Relaxed surfaces of CrFe3O6 (I-4m2)

Miller indices refer to the conventional cell with roughly a = 6.0 Å, c = 24.0 Å. A slab's termination, or an adsorbate's site, needn't be the most stable one. Unless it was free, the lattice is the bulk crystal's, which may come from another functional.

A (110) slab (12 Cr, 36 Fe and 72 O atoms), relaxed in r2SCAN+U:
120
Lattice="8.5288 0 0 -4.2644 12.0442 0 0 0 27.0732" pbc="T T F"
Fe 0.847 3.469 7.592
O 2.787 3.16 7.908
O -0.93 2.921 8.006
O 1.28 5.269 8.135
O 0.915 8.95 8.117
O -2.981 9.064 8.072
O 0.907 0.917 8.176
O -1.126 7.171 8.161
O 3.326 11.182 8.206
O 5.308 5.155 8.26
Fe 0.736 7.051 8.35
Cr 7.428 1.018 8.402
Fe 3.381 4.972 8.355
O 3.391 6.923 8.406
Fe -1.069 9.175 8.357
Cr -3.233 11 8.421
O -1.282 11.089 8.433
O 5.687 1.011 8.468
Fe 5.426 7.162 8.571
Fe 2.305 1.814 9.119
Fe 6.536 4.043 9.125
Fe 2.02 10.119 9.081
O 3.096 9.152 10.246
Cr 5.418 1.078 10.327
O 7.384 1.054 10.263
O 1.227 2.873 10.28
O 5.365 3.048 10.255
O 3.095 5.054 10.315
O 1.109 6.908 10.287
O -1.009 9.169 10.306
O -3.06 11.116 10.3
O -0.87 4.839 10.411
O 5.167 7.104 10.445
Fe 3.182 7.188 10.375
Cr -1.078 11.072 10.377
O 0.98 11.136 10.418
O 3.404 1.009 10.464
Fe 1.073 4.851 10.464
Fe 0.13 1.864 11.424
Fe 4.341 4.065 11.406
Fe -0.09 7.983 11.371
Fe 4.237 10.149 11.37
O 5.259 0.936 12.36
Fe -1.029 4.905 12.413
O 0.957 4.934 12.385
O 3.317 7.093 12.35
Fe 5.289 7.126 12.371
O 1.046 9.007 12.423
O -0.892 11.154 12.387
Cr 3.226 1.093 12.528
O 7.496 2.912 12.493
O 3.263 3.045 12.494
O -3.153 9.12 12.472
Cr 1.143 10.975 12.467
O 5.458 5.091 12.559
O -1.163 6.938 12.55
O 3.092 11.018 12.596
O 1.28 1.028 12.656
Fe 2.143 7.945 13.506
Fe -2.093 10.183 13.521
Fe 6.435 1.861 13.554
Fe 2.143 4.099 13.568
O 1.28 11.016 14.418
O 3.092 1.026 14.478
O -1.163 5.106 14.524
O 5.458 6.953 14.515
Cr 3.226 10.951 14.546
Cr 1.143 1.069 14.607
O 5.376 2.924 14.603
O 3.263 8.999 14.58
O -1.033 9.132 14.582
O 7.637 0.89 14.688
O 1.046 3.037 14.652
Fe 5.289 4.918 14.704
O 3.317 4.951 14.724
Fe -1.029 7.139 14.662
O 0.957 7.11 14.689
O -3.27 11.108 14.714
Fe 0.13 10.18 15.65
Fe 4.237 1.895 15.705
Fe -0.09 4.061 15.703
Fe 4.341 7.979 15.668
O 5.167 4.94 16.63
Fe 1.073 7.193 16.61
O 3.404 11.035 16.611
O 0.98 0.908 16.657
Cr 7.451 0.972 16.698
Fe 3.182 4.856 16.699
O -0.87 7.205 16.664
Cr -3.111 10.966 16.747
O 5.469 0.928 16.775
O -1.009 2.875 16.768
O 3.096 2.892 16.828
O 1.109 5.136 16.788
O 3.095 6.99 16.759
O -3.164 8.996 16.82
O 1.227 9.171 16.794
O -1.144 10.99 16.811
Fe -1.993 8.001 17.949
Fe 2.02 1.925 17.993
Fe 2.305 10.23 17.956
Fe 5.426 4.882 18.503
O 7.247 0.955 18.641
O -2.841 11.033 18.606
Cr 5.296 1.044 18.654
Fe 7.46 2.869 18.717
Fe 0.736 4.993 18.725
O 3.391 5.121 18.668
Fe 3.381 7.072 18.719
Cr -1.101 11.027 18.672
O 5.309 6.889 18.815
O 3.326 0.862 18.869
O -1.126 4.873 18.913
O 1.28 6.775 18.94
O 0.907 11.127 18.898
O 5.548 2.98 19.002
O 0.915 3.094 18.957
O -0.93 9.123 19.068
O 2.787 8.884 19.166
Fe 0.847 8.575 19.483

A (001) slab (4 Cr, 12 Fe and 24 O atoms), relaxed in r2SCAN+U:
40
Lattice="6.0308 0 0 0 6.0308 0 0 0 24.4569" pbc="T T F"
O 1.717 0 7.21
O 4.314 0 7.21
O 1.704 3.015 7.239
O 4.327 3.015 7.239
Fe 3.015 1.517 7.453
Fe 3.015 4.513 7.453
Fe 0 0 8.07
Fe 0 3.015 8.067
O 0 1.503 9.18
O 0 4.528 9.18
O 3.015 1.503 9.399
O 3.015 4.528 9.399
Fe 3.015 0 10.438
Fe 3.015 3.015 10.507
Cr 0 1.544 11.158
Cr 0 4.487 11.158
O 1.32 0 11.306
O 4.71 0 11.306
O 1.293 3.015 11.291
O 4.738 3.015 11.291
O 0 1.32 13.151
O 3.015 1.293 13.165
O 0 4.71 13.151
O 3.015 4.738 13.165
Cr 1.544 0 13.299
Cr 4.487 0 13.299
Fe 3.015 3.015 13.95
Fe 0 3.015 14.019
O 1.503 3.015 15.058
O 4.528 3.015 15.058
O 1.503 0 15.277
O 4.528 0 15.277
Fe 0 0 16.386
Fe 3.015 0 16.39
Fe 1.517 3.015 17.003
Fe 4.514 3.015 17.003
O 0 1.717 17.246
O 3.015 1.704 17.217
O 0 4.314 17.246
O 3.015 4.327 17.217

A (110) slab (12 Cr, 36 Fe and 72 O atoms), relaxed in r2SCAN+U:
120
Lattice="8.5288 0 0 -4.2644 12.0442 0 0 0 27.0732" pbc="T T F"
Fe 7.18 2.689 7.793
O 0.699 2.806 7.918
O 5.353 3.135 7.959
O 5.638 7.031 8.013
O -0.645 9.151 7.987
O 3.031 9.011 8.099
O -1.046 5.172 8.167
O 1.23 10.842 8.206
O 3.118 0.761 8.311
O 7.651 0.812 8.343
Fe 1.171 8.996 8.308
Cr 1.125 0.967 8.366
Fe 5.412 5.093 8.388
Fe -1.062 7.163 8.416
O 0.943 7.226 8.386
Cr 3.222 10.935 8.365
O -3.318 11.063 8.418
O 3.593 5.64 8.505
Fe -0.719 10.974 8.719
Fe 4.117 7.702 9
Fe 4.365 1.99 9.109
Fe 0.267 4.176 9.113
O -0.973 3.043 10.122
O 3.153 2.993 10.169
O 5.182 8.896 10.177
O 0.947 0.876 10.281
Fe 3.319 5.02 10.295
O 5.315 4.962 10.317
O -0.963 7.098 10.322
O 1.106 9.024 10.295
O 3.275 11.104 10.273
O 5.473 1.113 10.412
Cr 7.437 1.072 10.353
O 1.239 5.104 10.429
Cr -3.231 10.86 10.392
Fe 1.016 7.105 10.459
O -1.291 10.933 10.493
O 3.076 7.045 10.558
Fe 2.21 1.908 11.331
Fe 6.509 4.03 11.372
Fe -2.206 8.016 11.364
Fe 2.029 10.152 11.398
O 7.291 1.032 12.29
Cr 5.338 1.072 12.41
O 1.107 2.901 12.39
O 5.32 3.017 12.438
O 3.124 5.116 12.39
O -3.078 10.972 12.354
Fe 1.069 4.892 12.536
O 1.154 6.93 12.464
Fe 3.265 7.176 12.542
O -1.066 9.026 12.497
O 3.121 9.174 12.502
Cr -1.124 10.967 12.45
O 3.302 0.933 12.567
O -0.894 4.895 12.563
O 5.223 7.162 12.6
O 0.908 11.123 12.601
Fe -0.012 1.849 13.491
Fe 4.257 4.08 13.506
Fe -0.007 7.97 13.571
Fe 4.253 10.201 13.586
O 5.172 0.926 14.477
Fe -0.999 4.874 14.535
O 0.958 4.888 14.477
O 3.37 7.155 14.514
Fe 5.333 7.158 14.541
O -0.962 11.117 14.511
Cr 3.14 1.082 14.627
O 7.385 2.876 14.575
O 3.198 3.023 14.58
O 5.418 5.12 14.613
O 1.055 9.033 14.639
O 1.187 1.077 14.723
O -1.141 6.934 14.687
O -3.158 9.149 14.687
Cr 1.073 10.977 14.667
O 3.027 11.017 14.787
Fe 6.294 1.898 15.678
Fe 2.058 4.033 15.713
Fe 2.245 8.02 15.705
Fe -2.054 10.142 15.746
O -1.189 5.005 16.519
O 2.973 1.117 16.584
Fe 5.28 4.945 16.618
O 5.503 6.946 16.648
Cr 1.033 1.189 16.685
O 1.208 10.936 16.665
Cr 3.172 10.977 16.724
O 7.539 0.946 16.803
O 5.37 3.026 16.781
O 3.301 4.952 16.754
Fe -0.946 7.029 16.783
O 1.05 7.088 16.761
O -3.318 11.173 16.796
O 0.917 3.153 16.9
O -1.112 9.057 16.908
O 3.292 9.006 16.955
Fe 4.531 7.873 17.965
Fe 0.1 10.059 17.968
Fe -0.148 4.348 18.077
Fe 3.545 1.076 18.358
O -0.672 6.409 18.573
O 0.946 0.987 18.659
Cr 7.486 1.115 18.712
O 5.207 4.824 18.691
Fe 3.202 4.887 18.661
Fe 1.147 6.956 18.69
Cr -3.14 11.083 18.711
O 3.386 11.238 18.734
Fe 5.434 3.053 18.769
O -1.147 11.288 18.766
O 5.494 1.208 18.87
O 3.218 6.878 18.911
O 7.295 3.039 18.978
O 3.619 2.899 19.089
O 1.373 5.019 19.065
O 1.089 8.915 19.119
O 4.963 9.243 19.159
Fe 2.916 9.361 19.285

A (101) slab (16 Cr, 48 Fe and 96 O atoms), relaxed in r2SCAN+U with the first 62 atoms held:
160
Lattice="12.0615 0 0 -3.0154 12.4159 0 0 0 25.9804" pbc="T T F"
O 0 9.686 10.853
O 3.015 9.724 10.895
O 6.031 9.686 10.853
O 9.046 9.724 10.895
O 1.642 3.471 11.063
O 4.389 3.471 11.063
O 7.672 3.471 11.063
O 10.42 3.471 11.063
Fe 1.442 5.451 11.559
Fe 4.588 5.451 11.559
Fe 7.473 5.451 11.559
Fe 10.619 5.451 11.559
Cr 3.015 11.599 11.588
Cr 9.046 11.599 11.588
O 3.015 0.998 11.983
O 9.046 0.998 11.983
O 0 1.104 12.017
O 6.031 1.104 12.017
O -1.522 7.394 12.045
O 1.522 7.394 12.045
O 4.509 7.394 12.045
O 7.553 7.394 12.045
Fe 3.015 8.419 12.302
Fe 9.046 8.419 12.302
Fe 0 8.467 12.314
Fe 6.031 8.467 12.314
Fe 3.015 2.921 12.547
Fe 9.046 2.921 12.547
O 3.015 4.949 12.849
O 9.046 4.949 12.849
O 0 5.074 12.851
O 6.031 5.074 12.851
O -1.713 11.168 12.99
O 1.713 11.168 12.99
O 4.317 11.168 12.99
O 7.744 11.168 12.99
Fe 0 11.971 13.191
Fe 6.031 11.971 13.191
Fe 0 1.803 13.754
Fe 6.031 1.803 13.754
O 1.67 2.621 13.959
O 4.36 2.621 13.959
O 7.701 2.621 13.959
O 10.391 2.621 13.959
O 0 8.853 14.177
O 3.015 8.907 14.158
O 6.031 8.853 14.177
O 9.046 8.907 14.158
Cr 3.015 10.887 14.43
Cr 9.046 10.887 14.43
Fe 0 5.486 14.676
Fe 3.015 5.522 14.685
Fe 6.031 5.486 14.676
Fe 9.046 5.522 14.685
O 3.015 0.259 14.936
O 9.046 0.259 14.936
O -1.515 6.554 14.943
O 1.515 6.554 14.943
O 4.516 6.554 14.943
O 7.546 6.554 14.943
O 0 0.368 14.956
O 6.031 0.368 14.956
O 0.915 0.528 7.143
O 6.946 0.528 7.143
Fe 1.641 2.029 7.74
Fe 7.671 2.029 7.74
O 1.637 3.943 7.947
O 7.668 3.943 7.947
O 4.361 4.393 8.104
O 10.392 4.393 8.104
O 2.996 10.53 8.4
O 9.027 10.53 8.4
O 0.036 10.633 8.584
O 6.067 10.633 8.584
Fe -0.039 4.127 8.701
Fe 5.991 4.127 8.701
Cr -2.986 12.389 8.655
Cr 3.045 12.389 8.655
O -1.494 8.247 8.807
O 4.537 8.247 8.807
O 1.542 8.243 8.876
O 7.573 8.243 8.876
O 3.01 1.847 9.026
O 9.04 1.847 9.026
Fe 3.052 7.173 9.047
Fe 9.082 7.173 9.047
O 0.015 2.097 9.054
O 6.046 2.097 9.054
Fe 0.011 7.242 9.158
Fe 6.041 7.242 9.158
Fe 3.103 3.845 9.332
Fe 9.134 3.845 9.332
Cr -1.461 10.036 9.497
Cr 1.455 10.034 9.483
Cr 4.57 10.036 9.497
Cr 7.486 10.034 9.483
O 0.017 5.572 10.128
O 6.048 5.572 10.128
O 1.699 11.95 10.116
O 7.729 11.95 10.116
O -1.712 11.982 10.083
O 4.319 11.982 10.083
Fe 3.036 0.435 10.215
Fe 9.067 0.435 10.215
O 2.992 5.625 10.228
O 9.022 5.625 10.228
Fe 0.016 2.499 10.885
Fe 6.047 2.499 10.885
Fe 3.015 2.29 15.348
Fe 9.046 2.29 15.348
Cr -1.466 8.462 15.382
Cr 1.466 8.462 15.382
Cr 4.565 8.462 15.382
Cr 7.497 8.462 15.382
O -1.675 10.366 15.984
O 1.675 10.366 15.984
O 4.356 10.366 15.984
O 7.706 10.366 15.984
O 3.016 4.201 16.077
O 9.046 4.201 16.077
Fe 0 11.377 16.29
Fe 6.031 11.377 16.29
O 0 4.75 16.404
O 6.031 4.75 16.404
O 0 8.133 16.636
O 6.031 8.133 16.636
O 3.015 8.19 16.584
O 9.046 8.19 16.584
Fe 0 0.931 16.747
Fe 6.031 0.931 16.747
O 1.596 2.024 16.855
O 4.435 2.024 16.854
O 7.627 2.024 16.855
O 10.466 2.024 16.854
Cr 3.015 10.139 17.413
Cr 9.046 10.139 17.413
Fe 0 6.458 17.453
Fe 6.031 6.458 17.453
Fe 1.501 3.993 17.721
Fe 4.53 3.993 17.721
Fe 7.532 3.993 17.721
Fe 10.561 3.993 17.721
O 3.016 11.841 17.791
O 9.046 11.841 17.791
O 0 12.132 17.921
O 6.031 12.132 17.921
Fe 3.016 1.499 18.134
Fe 9.047 1.499 18.134
O 1.614 6.051 18.259
O 4.417 6.051 18.259
O 7.645 6.051 18.259
O 10.447 6.051 18.259
Fe 3.016 7.248 18.257
Fe 9.046 7.248 18.257
O 3.016 3.276 18.737
O 9.046 3.276 18.737
O 0 3.529 18.694
O 6.031 3.529 18.694
O 3.015 9.144 18.805
O 9.046 9.144 18.805

A (100) slab (16 Cr, 48 Fe and 96 O atoms, net moment 2.7 μB), relaxed in r2SCAN+U:
160
Lattice="6.0308 0 0 0 24.0883 0 0 0 26.4721" pbc="T T F"
O 3.015 14.823 7.122
O 0 15.19 7.104
O 0 18.882 7.199
O 3.015 11.057 7.319
Cr 3.015 13.037 7.343
Fe 0 16.994 7.344
O 3.015 19.23 7.309
O 0 10.958 7.461
Fe 1.502 19.412 8.348
Fe 4.529 19.412 8.348
Fe 0 13.986 8.44
O 1.364 21.551 8.43
O 4.666 21.551 8.43
O 1.626 8.699 8.523
O 4.405 8.699 8.523
Cr 1.513 10.763 8.494
Cr 4.518 10.763 8.494
Fe 3.015 16.054 8.472
O 1.622 12.826 8.643
O 4.409 12.826 8.643
O 1.433 17.179 8.676
O 4.598 17.179 8.676
Fe 0 22.876 8.652
O 1.247 0.511 8.799
O 4.784 0.511 8.799
O 1.712 5.551 8.807
O 4.319 5.551 8.807
Fe 3.015 7.401 8.777
Fe 3.015 1.003 9.136
Fe 0 5.115 9.315
Fe 3.015 21.73 9.256
Fe 0 8.474 9.4
O 3.015 19.808 9.84
O 0 10.433 9.872
O 0 19.117 9.943
Fe 3.015 4.801 10.038
O 3.015 10.991 9.958
O 0 14.947 10.027
O 3.015 14.996 10.043
Cr 0 1.077 10.144
O 3.015 2.858 10.129
O 0 3.306 10.1
Cr 3.015 13.014 10.19
Fe 0 17.062 10.187
O 0 6.94 10.503
O 3.015 23.164 10.529
O 3.015 6.994 10.631
O 0 23.21 10.585
Fe 3.015 16.115 11.544
Fe 3.015 10.094 11.641
O 1.696 12.992 11.614
O 4.335 12.992 11.614
Fe 0 13.887 11.57
O 1.358 16.998 11.608
O 4.673 16.998 11.608
Fe 0 20.077 11.568
O 1.494 9.052 11.746
O 4.536 9.052 11.746
Fe 3.015 20.049 11.706
O 1.333 1.027 11.806
O 4.698 1.027 11.806
Fe 3.015 1.979 11.757
Fe 0 3.975 11.825
O 1.638 5.017 11.815
O 4.393 5.017 11.815
Fe 0 10.192 11.79
O 1.498 21.148 11.766
O 4.533 21.148 11.766
Cr 1.53 23.121 11.836
Cr 4.501 23.121 11.836
Fe 1.484 7.016 11.919
Fe 4.547 7.016 11.919
Cr 3.015 13.111 13.095
O 0 14.951 13.132
O 3.015 15.049 13.093
Fe 0 16.911 13.052
O 3.015 23.187 13.109
O 0 7.02 13.203
O 0 18.962 13.174
O 0 23.176 13.193
O 3.015 2.907 13.34
O 3.015 6.917 13.298
O 3.015 11.132 13.279
O 3.015 19.065 13.27
Cr 0 1.066 13.378
O 0 3.005 13.379
Fe 3.015 4.867 13.42
O 0 11.143 13.363
Cr 1.485 11.077 14.636
Cr 4.545 11.077 14.636
Fe 3.015 16.019 14.647
Fe 1.531 19.06 14.553
Fe 4.499 19.06 14.553
O 1.518 9.104 14.706
O 4.513 9.104 14.706
O 1.683 13.071 14.666
O 4.348 13.071 14.666
Fe 0 14.023 14.715
O 1.378 17.061 14.657
O 4.653 17.061 14.657
O 1.521 21.096 14.726
O 4.51 21.096 14.726
Fe 3.015 22.237 14.682
Fe 0 8.005 14.766
Fe 0 22.138 14.831
O 1.319 0.948 14.858
O 4.711 0.948 14.858
Fe 3.015 1.843 14.902
Fe 0 4.07 14.929
O 1.657 4.954 14.864
O 4.374 4.954 14.864
Fe 3.015 8.032 14.904
O 0 19.038 15.841
O 0 11.12 15.943
O 3.015 11.166 15.887
O 3.015 18.984 15.969
Cr 0 0.969 16.282
Fe 3.015 5.018 16.285
Cr 3.015 13.121 16.328
O 0 14.902 16.343
O 3.015 2.903 16.445
O 0 2.952 16.43
O 3.015 15.35 16.372
Fe 0 16.845 16.435
O 3.015 7.072 16.529
O 0 23.035 16.514
O 0 7.764 16.632
O 3.015 22.478 16.6
Fe 3.015 20.518 17.072
Fe 0 9.685 17.216
Fe 3.015 17.159 17.157
Fe 0 13.047 17.336
O 1.769 12.556 17.673
O 4.262 12.556 17.673
O 1.303 17.596 17.665
O 4.728 17.596 17.665
Fe 0 19.445 17.695
O 1.393 0.782 17.829
O 4.637 0.782 17.829
O 1.583 5.135 17.796
O 4.448 5.135 17.796
Fe 3.015 10.832 17.82
O 1.39 20.743 17.949
O 4.641 20.743 17.949
Fe 3.015 1.942 18.032
Fe 0 4.01 18
O 1.651 9.507 18.042
O 4.38 9.507 18.042
Cr 1.503 22.807 17.978
Cr 4.528 22.807 17.978
Fe 1.513 7.368 18.124
Fe 4.517 7.368 18.124
O 3.015 23.002 19.011
Cr 0 0.992 19.129
Fe 3.015 4.95 19.128
O 0 7.186 19.163
O 0 23.101 19.153
O 3.015 6.838 19.273
O 0 2.778 19.35
O 3.015 3.146 19.368

A (101) slab (8 Cr, 24 Fe and 48 O atoms), relaxed in r2SCAN+U with the first 30 atoms held:
80
Lattice="6.0308 0 0 -3.0154 12.4159 0 0 0 25.4174" pbc="T T F"
Fe 1.442 5.451 10.795
Fe 4.588 5.451 10.795
Cr 3.015 11.599 10.824
O 3.015 0.998 11.219
O 0 1.104 11.253
O -1.522 7.394 11.281
O 1.522 7.394 11.281
Fe 3.015 8.419 11.538
Fe 0 8.467 11.55
Fe 3.015 2.921 11.783
O 3.015 4.949 12.086
O 0 5.074 12.087
O -1.713 11.168 12.226
O 1.713 11.168 12.226
Fe 0 11.971 12.427
Fe 0 1.803 12.99
O 1.67 2.621 13.195
O 4.36 2.621 13.195
O 0 8.853 13.413
O 3.015 8.907 13.394
Cr 3.015 10.887 13.666
Fe 0 5.486 13.912
Fe 3.015 5.522 13.921
O 3.015 0.259 14.173
O 0 0.368 14.192
O -1.515 6.554 14.179
O 1.515 6.554 14.179
Fe 3.015 2.221 14.582
Cr -1.465 8.463 14.657
Cr 1.465 8.463 14.657
O 1.679 4.75 7.469
O 4.352 4.75 7.469
O 3.015 10.723 7.546
O 0 10.526 7.623
Fe 0 4.191 7.869
Fe 3.015 6.68 7.92
O -1.637 7.974 7.972
O 1.637 7.974 7.972
Cr 0 0.125 8.073
O 0 2.15 8.229
O 3.015 1.955 8.3
Fe 3.015 3.795 8.502
Cr -1.509 10.01 8.59
Cr 1.509 10.01 8.59
Fe 0 7.539 8.7
O -1.684 11.952 9.312
O 1.684 11.952 9.312
Fe 3.015 0.549 9.385
O 0 5.786 9.435
O 3.015 5.732 9.561
O 0 9.235 9.793
Fe 0 2.5 10.064
O 3.015 9.732 10.115
O 1.603 3.528 10.284
O 4.427 3.528 10.284
O -1.657 10.366 15.165
O 1.657 10.366 15.165
O 3.015 4.158 15.344
Fe 0 11.329 15.388
O 0 4.739 15.645
O 3.015 8.178 15.867
Fe 0 0.814 16.034
O 0 8.186 15.96
O 1.636 1.888 16.11
O 4.395 1.888 16.11
Fe 0 6.411 16.736
Cr 3.015 10.022 16.761
Fe 1.529 3.939 16.949
Fe 4.502 3.939 16.949
O 3.015 11.823 17.139
O 0 11.744 17.212
Fe 3.015 1.314 17.35
O 1.644 6.04 17.5
O 4.386 6.04 17.5
Fe 3.015 7.346 17.594
Fe 0 9.718 17.632
O 0 3.487 17.885
O -1.714 9.144 17.933
O 1.714 9.144 17.933
O 3.015 3.101 17.964
